Relaxed structures: Ibam Ba2ZnAs2(110) on P-3m1 SnS2(0001)

2 cells of Ba2ZnAs2(110) on 8 of SnS2(0001), with [001] along [1-100]; the film is strained by −2.9% and −3.0% in the plane and +3.1% along its normal. The learned potential PET-MAD placed the film on the substrate, for up to three pairs of terminations. DFT then relaxed up to 6 Å on each side of the interface, with the rest of the substrate held and the rest of the film rigid, and the same atoms of each slab alone.

The interface (32 As, 32 Ba, 64 S, 32 Sn and 16 Zn atoms), relaxed in r2SCAN+rVV10:
176
Lattice="0 6.3461 0 -14.6558 0 0 0 0 60.48" pbc="T T F"
S -12.822 1.06 6.613
S -9.158 1.06 6.613
S -5.494 1.06 6.613
S -1.83 1.06 6.613
S -14.654 4.234 6.613
S -10.99 4.234 6.613
S -7.326 4.234 6.613
S -3.662 4.234 6.613
Sn -14.654 0.003 8.078
Sn -10.99 0.003 8.078
Sn -7.326 0.003 8.078
Sn -3.662 0.003 8.078
Sn -12.822 3.176 8.078
Sn -9.158 3.176 8.078
Sn -5.494 3.176 8.078
Sn -1.83 3.176 8.078
S -10.992 2.118 9.541
S -7.328 2.118 9.541
S -3.664 2.118 9.541
S 0 2.118 9.541
S -12.824 5.291 9.541
S -9.16 5.291 9.541
S -5.496 5.291 9.541
S -1.832 5.291 9.541
S -12.824 1.058 12.538
S -9.16 1.058 12.538
S -5.496 1.058 12.538
S -1.832 1.058 12.538
S -10.992 4.231 12.538
S -7.328 4.231 12.538
S -3.664 4.231 12.538
S 0 4.231 12.538
Sn -10.992 0 14.002
Sn -7.328 0 14.002
Sn -3.664 0 14.002
Sn 0 0 14.002
Sn -12.824 3.173 14.002
Sn -9.16 3.173 14.002
Sn -5.496 3.173 14.002
Sn -1.832 3.173 14.002
S -10.992 2.115 15.466
S -7.328 2.115 15.466
S -3.664 2.115 15.466
S 0 2.115 15.466
S -12.824 5.288 15.466
S -9.16 5.288 15.466
S -5.496 5.288 15.466
S -1.832 5.288 15.466
S -12.824 1.058 18.466
S -9.16 1.058 18.466
S -5.496 1.058 18.466
S -1.832 1.058 18.466
S -10.992 4.231 18.466
S -7.328 4.231 18.466
S -3.664 4.231 18.466
S 0 4.231 18.466
Sn -10.992 0 19.93
Sn -7.328 0 19.93
Sn -3.664 0 19.93
Sn 0 0 19.93
Sn -12.824 3.173 19.93
Sn -9.16 3.173 19.93
Sn -5.496 3.173 19.93
Sn -1.832 3.173 19.93
S -10.992 2.115 21.394
S -7.328 2.115 21.394
S -3.664 2.115 21.394
S 0 2.115 21.394
S -12.824 5.288 21.394
S -9.16 5.288 21.394
S -5.496 5.288 21.394
S -1.832 5.288 21.394
S -12.83 1.023 24.397
S -9.147 1.018 24.419
S -5.548 1.066 24.384
S -1.803 1.082 24.368
S -10.995 4.216 24.366
S -7.33 4.246 24.401
S -3.664 4.23 24.391
S -0.015 4.241 24.403
Sn -3.664 0.024 25.758
Sn -12.828 3.154 25.818
Sn -9.157 3.16 25.819
Sn -5.521 3.179 25.831
Sn -10.998 6.294 25.843
Sn -0.018 0.013 25.856
Sn -1.819 3.185 25.865
Sn -7.329 6.343 25.909
S -10.976 2.077 27.282
S -3.679 2.124 27.283
S -14.645 2.091 27.404
S -7.331 2.147 27.401
S -9.177 5.22 27.407
S -12.841 5.257 27.375
S -5.509 5.282 27.382
S -1.839 5.333 27.384
Ba -3.794 0.353 29.775
Ba -11.14 3.834 29.782
Ba -14.394 0.565 30.526
Ba -7.059 3.636 30.493
As -11.188 0.603 30.62
As -3.851 3.587 30.618
As -6.412 0.443 31.744
As -13.739 3.75 31.763
Zn -11.979 2.088 32.428
Zn -4.659 2.102 32.42
Zn -4.666 5.125 32.438
Zn -11.99 5.418 32.448
As -2.623 0.462 32.924
As -9.95 3.731 32.924
Ba -9.209 0.545 33.337
Ba -1.888 3.644 33.341
As -12.451 0.554 34.419
As -5.126 3.641 34.411
Ba -5.172 0.513 35.149
Ba -12.5 3.686 35.149
Ba -0.786 0.495 35.891
Ba -8.114 3.668 35.891
As -8.114 0.508 36.762
As -0.786 3.681 36.762
Ba -11.404 0.505 37.579
Ba -4.076 3.678 37.579
As -3.33 0.481 38.037
As -10.658 3.654 38.037
Zn -8.776 2.083 38.686
Zn -1.462 2.093 38.671
Zn -8.79 5.266 38.671
Zn -1.448 5.256 38.686
As -14.236 0.522 39.319
As -6.909 3.695 39.319
Ba -6.167 0.495 39.781
Ba -13.494 3.668 39.781
As -9.455 0.497 40.594
As -2.127 3.67 40.594
Ba -2.127 0.513 41.466
Ba -9.455 3.686 41.466
Ba -12.397 0.495 42.208
Ba -5.069 3.668 42.208
As -5.07 0.508 43.078
As -12.398 3.681 43.078
Ba -8.36 0.505 43.895
Ba -1.032 3.678 43.895
As -0.285 0.481 44.353
As -7.613 3.654 44.353
Zn -13.073 2.093 44.988
Zn -5.731 2.083 45.003
Zn -13.059 5.256 45.003
Zn -5.745 5.266 44.988
As -11.192 0.522 45.635
As -3.864 3.695 45.635
Ba -3.122 0.495 46.098
Ba -10.45 3.668 46.098
As -6.41 0.497 46.911
As -13.738 3.67 46.911
Ba -13.738 0.513 47.782
Ba -6.41 3.686 47.782
Ba -9.352 0.495 48.524
Ba -2.025 3.668 48.524
As -2.025 0.497 49.362
As -9.353 3.67 49.362
Ba -5.397 0.5 50.281
Ba -12.725 3.673 50.281
As -11.959 0.495 50.686
As -4.631 3.668 50.686
Zn -2.744 2.045 51.229
Zn -10.073 2.126 51.23
Zn -10.072 5.218 51.229
Zn -2.745 5.3 51.23
As -8.236 0.499 51.928
As -0.908 3.672 51.928
Ba -0.191 0.498 52.384
Ba -7.519 3.671 52.384
As -3.391 0.5 53.158
As -10.719 3.673 53.158
Ba -10.679 0.5 53.876
Ba -3.351 3.673 53.876

The strained slab of Ibam Ba2ZnAs2(110) alone (32 As, 32 Ba and 16 Zn atoms), relaxed in r2SCAN+rVV10:
80
Lattice="0 6.3461 0 -14.6558 0 0 0 0 38.4" pbc="T T F"
Ba -3.842 0.518 7.181
Ba -11.17 3.689 7.181
As -11.138 0.516 7.883
As -3.81 3.691 7.883
Ba -14.358 0.516 8.669
Ba -7.03 3.69 8.668
As -6.319 0.517 9.113
As -13.647 3.689 9.113
Zn -11.81 2.068 9.8
Zn -4.483 2.139 9.799
Zn -4.482 5.242 9.8
Zn -11.81 5.311 9.798
As -2.578 0.517 10.353
As -9.906 3.689 10.353
Ba -9.176 0.514 10.744
Ba -1.848 3.688 10.745
As -12.522 0.517 11.68
As -5.194 3.692 11.68
Ba -5.197 0.522 12.514
Ba -12.525 3.695 12.514
Ba -0.811 0.503 13.256
Ba -8.139 3.676 13.256
As -8.14 0.516 14.127
As -0.812 3.689 14.127
Ba -11.429 0.514 14.944
Ba -4.102 3.687 14.944
As -3.355 0.489 15.402
As -10.683 3.662 15.402
Zn -1.488 2.101 16.036
Zn -8.815 5.274 16.036
Zn -8.801 2.091 16.051
Zn -1.473 5.264 16.051
As -14.262 0.53 16.683
As -6.934 3.703 16.683
Ba -6.192 0.503 17.146
Ba -13.52 3.676 17.146
As -9.48 0.505 17.959
As -2.152 3.678 17.959
Ba -2.152 0.522 18.831
Ba -9.48 3.695 18.831
Ba -12.422 0.503 19.572
Ba -5.094 3.676 19.572
As -5.095 0.516 20.443
As -12.423 3.689 20.443
Ba -8.385 0.514 21.26
Ba -1.057 3.687 21.26
As -0.31 0.489 21.718
As -7.638 3.662 21.718
Zn -13.099 2.101 22.353
Zn -5.756 2.091 22.367
Zn -13.084 5.264 22.367
Zn -5.771 5.274 22.353
As -11.217 0.53 23
As -3.889 3.703 23
Ba -3.147 0.503 23.462
Ba -10.475 3.676 23.462
As -6.435 0.505 24.275
As -13.763 3.678 24.275
Ba -13.763 0.522 25.147
Ba -6.435 3.695 25.147
Ba -9.377 0.503 25.889
Ba -2.05 3.676 25.889
As -2.05 0.506 26.727
As -9.378 3.679 26.727
Ba -5.422 0.508 27.646
Ba -12.75 3.681 27.646
As -11.985 0.503 28.051
As -4.657 3.677 28.051
Zn -10.098 2.135 28.595
Zn -2.769 2.053 28.594
Zn -10.097 5.226 28.594
Zn -2.77 5.308 28.595
As -8.261 0.507 29.293
As -0.933 3.68 29.293
Ba -0.216 0.506 29.749
Ba -7.544 3.679 29.749
As -3.416 0.508 30.523
As -10.744 3.681 30.523
Ba -10.704 0.508 31.241
Ba -3.376 3.682 31.241
